Relaxed structures: Pm-3m RuAl(100) on Fm-3m TiC(100)

1 cell of RuAl(100) on 1 of TiC(100), with [001] along [011]; the film is strained by +2.7% and +2.7% in the plane and −2.1% along its normal. The learned potential PET-MAD placed the film on the substrate, for up to three pairs of terminations. DFT then relaxed up to 6 Å on each side of the interface, with the rest of the substrate held and the rest of the film rigid, and the same atoms of each slab alone.

The interface (4 Al, 6 C, 4 Ru and 6 Ti atoms), relaxed in r2SCAN+rVV10:
20
Lattice="3.0589 0 0 0 3.0589 0 0 0 35.84" pbc="T T F"
C 3.058 0 6.588
Ti 1.528 1.53 6.688
Ti 3.058 0.002 8.777
C 1.528 1.529 8.761
Ti 1.528 1.532 10.922
C 3.059 3.058 10.914
Ti 0 0.001 13.084
C 1.529 1.53 13.076
C 0 0.001 15.238
Ti 1.53 1.53 15.224
Ti 0.001 0.001 17.351
C 1.53 1.53 17.364
Ru 1.53 1.53 19.34
Al 0.001 0.001 20.739
Ru 1.531 1.53 22.199
Al 0.001 0.001 23.668
Ru 1.531 1.53 25.137
Al 0.002 0.001 26.545
Ru 1.53 1.528 28.113
Al 0.001 0.002 29.307

The strained slab of Pm-3m RuAl(100) alone (4 Al and 4 Ru atoms), relaxed in r2SCAN+rVV10:
8
Lattice="3.0589 0 0 0 3.0589 0 0 0 23.04" pbc="T T F"
Ru 1.534 1.528 6.58
Al 0.004 3.057 7.908
Ru 1.534 1.528 9.372
Al 0.004 3.057 10.83
Ru 1.533 1.527 12.283
Al 0.005 3.057 13.691
Ru 1.533 1.525 15.258
Al 0.003 3.058 16.453
